Relaxed crystal structures

SmBiS3 (Pnma), relaxed in r2SCAN+rVV10:
{"group": "Pnma", "cell": {"a": 10.965, "b": 4.031, "c": 10.83}, "sites": [["Sm", "4c", 0.0109, 0.25, 0.1727], ["Bi", "4c", 0.1736, 0.25, 0.5321], ["S", "4c", 0.1159, 0.25, 0.9381], ["S", "4c", 0.2769, 0.25, 0.1953], ["S", "4c", 0.4534, 0.25, 0.8663]]}
